Relaxed surfaces of Ba3Tb4O9 (P21)

Miller indices refer to the conventional cell with roughly a = 10.6 Å, b = 6.1 Å, c = 9.2 Å, beta = 112.5°. A slab's termination, or an adsorbate's site, needn't be the most stable one. Unless it was free, the lattice is the bulk crystal's, which may come from another functional.

A (100) slab (12 Ba, 36 O and 16 Tb atoms), relaxed in r2SCAN with the first 35 atoms held:
64
Lattice="6.1196 0 0 0 9.2424 0 0 0 34.7622" pbc="T T F"
O 3.479 6.211 12.21
Ba 0 6.425 12.25
O 5.675 2.803 12.82
Ba 3.056 3.568 12.975
Tb 0.014 0.65 13.736
O 1.822 8.598 13.773
O 1.292 5.342 14.293
Tb 3.055 6.727 14.352
O 4.76 8.293 14.461
O 1.7 2.059 14.821
Tb 6.115 3.625 14.929
O 4.351 5.01 14.989
Tb 3.074 0.459 15.545
O 4.882 1.754 15.509
Ba 6.115 6.784 16.307
O 2.615 7.549 16.461
Ba 3.06 3.927 17.031
O 0.42 4.141 17.071
O 2.686 0.91 17.691
Ba 0.006 1.485 17.942
Tb 3.045 7.862 18.614
O 4.832 6.547 18.734
O 4.411 3.256 19.218
Tb 0.006 4.701 19.201
O 1.639 6.314 19.347
O 4.699 9.214 19.725
Tb 3.066 1.584 19.871
O 1.351 3.03 19.855
O 1.772 8.98 20.339
Tb 6.105 7.666 20.458
Ba 3.066 4.801 21.131
O 5.746 5.375 21.381
O 3.479 2.145 22.001
Ba 0 2.359 22.041
O 5.675 7.979 22.611
O 2.407 4.643 8.054
Ba 0.007 5.421 8.164
Tb 2.88 2.718 9.008
O 1.205 1.331 9.174
O 4.514 7.202 9.283
Tb 5.945 8.842 9.484
O 4.359 1.218 9.724
O 4.744 4.096 9.836
Tb 3.058 5.728 9.943
O 1.279 7.107 9.91
Tb 6.013 2.52 10.684
O 1.86 3.688 10.698
Ba 2.86 8.86 11.265
O 6.089 0.072 11.587
Ba 3.021 8.702 22.77
O 1.833 4.618 23.449
Tb 6.064 5.872 23.522
O 1.224 1.277 24.064
Tb 3.019 2.601 24.148
O 4.703 4.228 24.181
O 1.582 7.219 24.803
O 4.231 0.923 24.88
Tb 6.027 8.791 24.861
Tb 3.005 5.501 25.133
O 4.594 7.033 25.129
O 2.46 3.627 26.146
Ba 0.07 2.727 26.199
Ba 2.892 8.918 26.632
O 0.56 0.347 26.811

A (401) slab (30 Ba, 90 O and 40 Tb atoms), relaxed in r2SCAN:
160
Lattice="6.1196 0 0 0 42.1878 0 0 0 25.4843" pbc="T T F"
O 4.251 2.364 8.308
O 1.187 23.465 8.306
Tb 5.962 1.201 8.437
Tb 3.002 4.252 8.402
O 2.5 12.804 8.371
O 0.501 16.707 8.366
Tb 2.898 22.301 8.437
Tb 6.057 25.352 8.405
O 5.572 33.896 8.375
O 3.569 37.786 8.378
O 4.503 5.9 8.518
Tb 6.039 7.422 8.544
Ba 0.153 13.642 8.527
Ba 0.272 19.133 8.496
O 2.812 19.918 8.507
O 1.436 27.001 8.525
Ba 3.223 34.757 8.534
Ba 3.339 40.22 8.498
O 5.872 41.001 8.509
O 1.235 9.347 8.618
Tb 2.973 28.52 8.552
O 4.285 30.445 8.616
O 1.441 5.865 8.687
Ba 3.095 16.858 8.732
O 4.496 26.965 8.695
Ba 0.045 37.962 8.739
O 1.355 2.66 8.804
Tb 2.93 10.632 8.793
O 4.41 23.762 8.806
Tb 5.978 31.725 8.795
O 4.454 9.123 9.143
O 1.389 30.228 9.151
O 4.972 11.96 10.039
O 1.942 33.078 10.087
O 4.348 15.162 10.171
O 1.292 36.257 10.177
Ba 6.095 4.341 10.339
Ba 2.976 7.132 10.291
Ba 3.029 25.438 10.345
Ba 6.032 28.229 10.301
Tb 6.101 10.057 10.401
O 4.854 18.321 10.423
Tb 3.039 31.153 10.409
O 1.802 39.416 10.417
O 5.668 0.876 10.509
Tb 3.168 13.282 10.485
O 2.603 21.976 10.509
Tb 0.114 34.38 10.489
O 3.301 4.314 10.552
Tb 0.027 16.422 10.586
O 0.237 25.412 10.554
Tb 3.091 37.518 10.602
Ba 3.003 1.628 10.705
O 0.1 7.655 10.75
O 2.047 11.131 10.75
Ba 6.059 22.724 10.706
O 1.339 14.616 10.784
O 1.688 18.024 10.813
Tb 3.163 19.762 10.793
O 3.153 28.755 10.757
O 5.107 32.224 10.755
O 4.395 35.701 10.789
O 4.757 39.11 10.822
Tb 0.11 40.855 10.799
O 4.805 20.715 12.138
O 1.751 41.809 12.14
O 1.26 3.009 12.489
Ba 3.103 16.135 12.52
Tb 0.113 19.087 12.537
O 4.319 24.1 12.491
Ba 0.045 37.227 12.53
Tb 3.179 40.186 12.547
Tb 6.091 1.208 12.741
Tb 3.032 4.317 12.743
O 5.771 9.876 12.653
O 3.516 13.315 12.74
O 1.975 20.195 12.694
Tb 3.028 22.3 12.739
Tb 6.088 25.413 12.746
O 2.72 30.984 12.66
O 0.456 34.398 12.744
Ba 3.122 34.364 12.713
O 5.044 41.287 12.699
O 1.984 6.425 12.785
Ba 0.063 13.349 12.771
O 5.78 16.729 12.824
O 5.035 27.518 12.79
O 2.711 37.836 12.832
Tb 0.119 7.527 12.937
Tb 3.173 28.626 12.947
O 4.32 2.516 12.995
Ba 3.105 10.485 12.954
O 1.259 23.613 12.993
Ba 0.043 31.578 12.964
O 4.81 5.904 13.345
O 1.746 26.998 13.346
Tb 3.169 6.857 14.685
O 1.697 8.602 14.662
O 1.335 12.012 14.695
O 2.047 15.488 14.729
O 0.093 18.958 14.727
Tb 0.103 27.951 14.692
O 4.747 29.688 14.671
O 4.398 33.096 14.701
O 5.107 36.582 14.735
O 3.16 40.058 14.734
Ba 6.063 3.897 14.78
Ba 2.999 24.989 14.779
O 0.241 1.211 14.932
Tb 0.031 10.195 14.883
O 3.297 22.301 14.93
Tb 3.087 31.29 14.898
O 2.608 4.649 14.975
Tb 3.174 13.333 14.996
O 5.663 25.737 14.976
Tb 0.108 34.43 14.999
Ba 3.035 1.184 15.145
O 4.862 8.297 15.067
Tb 6.099 16.559 15.076
Ba 6.089 22.275 15.139
O 1.794 29.392 15.061
Tb 3.041 37.656 15.083
Ba 2.972 19.484 15.184
Ba 6.036 40.581 15.193
O 4.352 11.456 15.307
O 1.289 32.551 15.314
O 5.001 14.634 15.398
O 1.912 35.753 15.445
O 4.449 17.485 16.333
O 1.394 38.59 16.342
O 4.415 2.865 16.68
Ba 3.105 9.75 16.746
Tb 2.918 15.987 16.69
O 1.35 23.951 16.678
Tb 5.99 37.08 16.691
O 1.436 20.748 16.789
Ba 0.036 30.854 16.752
O 4.501 41.848 16.797
O 1.226 17.268 16.868
Tb 6.033 19.193 16.932
O 4.295 38.366 16.867
Tb 2.979 40.29 16.94
Tb 2.902 4.324 17.047
O 2.813 6.711 16.975
Ba 0.279 7.493 16.987
Ba 0.163 12.956 16.951
O 4.496 20.711 16.959
Tb 5.958 25.411 17.047
O 5.872 27.794 16.977
Ba 3.331 28.579 16.988
Ba 3.213 34.07 16.957
O 1.443 41.813 16.967
Tb 6.062 1.273 17.083
O 0.509 9.927 17.106
O 2.512 13.817 17.109
Tb 2.997 22.361 17.079
O 3.561 31.006 17.119
O 5.559 34.909 17.114
O 1.191 3.161 17.177
O 4.246 24.247 17.178

A (100) slab (12 Ba, 36 O and 16 Tb atoms), relaxed in r2SCAN with the first 34 atoms held:
64
Lattice="6.1196 0 0 0 9.2424 0 0 0 34.8115" pbc="T T F"
O 5.746 0.199 12.25
O 3.479 6.211 12.87
Ba 0 6.425 12.91
O 5.675 2.803 13.48
Ba 3.056 3.568 13.634
Tb 0.014 0.65 14.396
O 1.822 8.598 14.433
O 1.292 5.342 14.952
Tb 3.055 6.727 15.012
O 4.76 8.293 15.12
O 1.7 2.059 15.48
Tb 6.115 3.625 15.589
O 4.351 5.01 15.648
Tb 3.074 0.459 16.205
O 4.882 1.754 16.168
Ba 6.115 6.784 16.967
O 2.615 7.549 17.121
Ba 3.06 3.927 17.691
O 0.42 4.141 17.731
O 2.686 0.91 18.35
Ba 0.006 1.485 18.601
Tb 3.045 7.862 19.274
O 4.832 6.547 19.393
O 4.411 3.256 19.877
Tb 0.006 4.701 19.861
O 1.639 6.314 20.007
O 4.699 9.214 20.385
Tb 3.066 1.584 20.531
O 1.351 3.03 20.514
O 1.772 8.98 20.998
Tb 6.105 7.666 21.118
Ba 3.066 4.801 21.79
O 5.746 5.375 22.041
O 3.479 2.145 22.66
O 0.488 7.922 7.992
Ba 2.829 8.475 8.227
O 2.466 4.726 8.695
Ba 0.04 5.545 8.7
Tb 2.96 2.797 9.664
O 4.513 1.226 9.829
Tb 6.001 8.765 9.939
O 1.513 1.107 9.96
O 4.269 7.324 10
O 4.656 4.025 10.648
Tb 3.02 5.686 10.728
O 1.283 7.094 10.725
Tb 6.026 2.419 11.333
O 1.804 3.65 11.353
Ba 3.018 8.902 12.011
Ba 6.102 2.167 22.659
O 0.066 8.143 23.273
Ba 2.808 8.727 23.555
O 1.902 4.666 24.122
Tb 6.028 5.799 24.165
O 1.257 1.235 24.913
Tb 3.059 2.609 24.916
O 4.785 4.199 25.031
O 4.332 7.115 25.061
Tb 5.931 8.72 25.341
O 4.502 1.115 25.574
O 1.168 6.979 25.743
Tb 2.872 5.625 25.832
Ba -0.001 2.886 26.727
O 2.391 3.694 26.785

A (22-3) slab (30 Ba, 90 O and 40 Tb atoms), relaxed in r2SCAN with the first 39 atoms held:
160
Lattice="12.2411 0 0 3.0774 21.0732 0 0 0 25.5797" pbc="T T F"
O 2.511 5.63 10.972
O 8.616 5.673 10.951
O 8.293 2.31 11.183
O 2.139 2.362 11.239
O 14.418 20.646 12.193
O 8.266 20.608 12.345
O 14.757 17.311 12.479
Tb 9.937 1.243 12.598
Tb 3.816 1.266 12.622
Ba 6.915 4.222 12.61
O 4.187 10.367 12.639
O 8.625 17.324 12.562
Ba 0.725 4.237 12.662
Ba 9.975 7.173 12.66
O 10.39 10.365 12.651
O 6.431 6.968 12.814
O 12.622 7.014 12.814
O 14.224 13.959 12.811
O 8.205 14.07 12.759
Tb 3.81 19.121 12.76
Tb 9.975 19.104 12.755
O 11.211 21.044 12.799
Tb 13.03 15.931 12.861
Tb 6.875 15.959 12.88
O 5.096 21.045 12.881
O 4.259 3.648 12.985
O 10.324 3.587 12.982
Ba 3.792 6.811 12.968
Ba 6.848 9.758 13.012
Ba 13.047 9.753 12.974
Tb 3.815 12.726 13.01
Tb 9.965 12.733 13.025
O 11.7 17.72 13.118
O 5.564 17.763 13.098
O 5.241 14.4 13.329
O 11.328 14.452 13.386
O 8.288 11.664 14.34
O 2.137 11.625 14.491
O 8.628 8.328 14.626
O 11.9 18.01 8.347
O 1.371 7.444 8.424
O 7.522 7.453 8.441
O 5.771 17.996 8.351
O 3.322 3.481 8.543
O 9.429 3.51 8.549
O 11.627 14.369 8.538
Tb 6.98 16.063 8.522
Tb 13.075 16.053 8.517
Tb 4.035 19.099 8.544
Tb 10.139 19.076 8.525
Ba 3.662 1.092 8.571
Ba 9.757 1.108 8.635
Ba 3.741 6.632 8.624
Ba 9.846 6.632 8.615
O 2.655 10.947 8.621
Tb 3.955 12.895 8.609
Tb 10.07 12.887 8.601
O 5.496 14.395 8.589
O 1.122 0.512 8.672
O 7.192 0.503 8.67
O 8.737 10.966 8.698
Ba 6.886 3.393 8.844
Tb 13.22 9.655 8.778
O 2.414 14.439 8.792
O 8.534 14.422 8.806
Ba 0.764 3.405 8.872
Tb 7.059 9.643 8.858
O 8.665 17.605 8.938
O 14.779 17.636 8.943
O 11.664 11.11 9.123
O 5.555 11.175 9.186
O 5.06 8.351 9.994
O 5.6 5.137 10.214
O 11.095 8.265 10.179
O 11.727 5.15 10.261
Ba 13.117 13.146 10.348
Tb 3.9 10.229 10.415
Tb 10.03 10.243 10.428
Ba 7.004 13.162 10.377
Tb 12.969 7.011 10.544
Ba 3.849 15.901 10.507
O 5.088 1.922 10.602
O 11.253 1.979 10.574
Tb 6.809 7.007 10.555
Ba 9.923 15.84 10.601
O 12.711 15.966 10.644
O 4.384 19.473 10.584
O 10.437 19.453 10.571
Tb 3.83 3.869 10.739
Tb 9.952 3.895 10.748
O 1.824 9.15 10.735
O 6.627 15.998 10.651
O 7.968 9.118 10.808
O 3.799 12.614 10.807
O 10.015 12.628 10.808
Ba 13.061 18.638 10.813
Ba 6.962 18.656 10.839
Tb 0.771 0.583 10.96
Tb 6.858 0.56 10.962
Tb 6.898 13.408 14.645
Tb 12.985 13.415 14.692
O 9.92 1.346 14.812
O 3.858 1.375 14.827
O 1.856 4.882 14.847
O 2.515 8.31 14.829
Ba 3.901 16.418 14.807
Ba 9.999 16.401 14.8
O 7.922 4.813 14.869
Tb 3.846 10.093 14.899
Tb 9.937 10.111 14.889
O 5.128 12.028 15.015
O 7.386 15.589 15.049
O 3.523 19.062 14.976
O 9.699 19.084 14.983
Ba 6.902 19.216 15.039
Tb 6.837 6.963 15.069
Tb 12.928 6.983 15.103
O 11.215 12.045 15.066
O 13.556 15.596 15.051
Ba 12.995 19.161 15.113
Tb 3.903 3.747 15.217
Tb 10.004 3.744 15.198
Ba 0.87 0.837 15.277
Ba 6.98 0.82 15.26
O 5.629 8.847 15.385
O 11.707 8.844 15.394
O 4.975 5.71 15.493
O 11.171 5.627 15.596
O 11.658 2.815 16.44
O 5.527 2.853 16.515
Ba 13.053 10.562 16.747
O 5.601 17.445 16.668
O 11.722 17.429 16.703
Tb 0.923 4.339 16.785
Tb 7.082 4.322 16.831
Ba 6.842 10.603 16.809
O 5.478 20.627 16.822
O 11.588 20.623 16.842
O 2.6 3.018 16.944
O 7.229 13.463 16.94
Tb 3.937 1.096 17.033
Tb 10.055 1.088 17.017
O 8.762 3.032 16.991
Ba 3.718 7.338 17.039
Ba 9.846 7.338 16.992
Ba 3.65 12.902 17.001
O 13.334 13.496 16.977
O 3.383 10.511 17.104
O 9.382 10.497 17.071
Ba 9.781 12.882 17.06
Tb 7.076 15.974 17.089
Tb 13.216 15.965 17.097
Tb 3.913 18.999 17.104
Tb 10.022 18.995 17.114
O 8.558 20.672 17.058
O 14.68 20.667 17.063
O 1.361 6.525 17.218
O 7.5 6.525 17.19
O 8.828 17.049 17.275
O 2.727 17.051 17.283
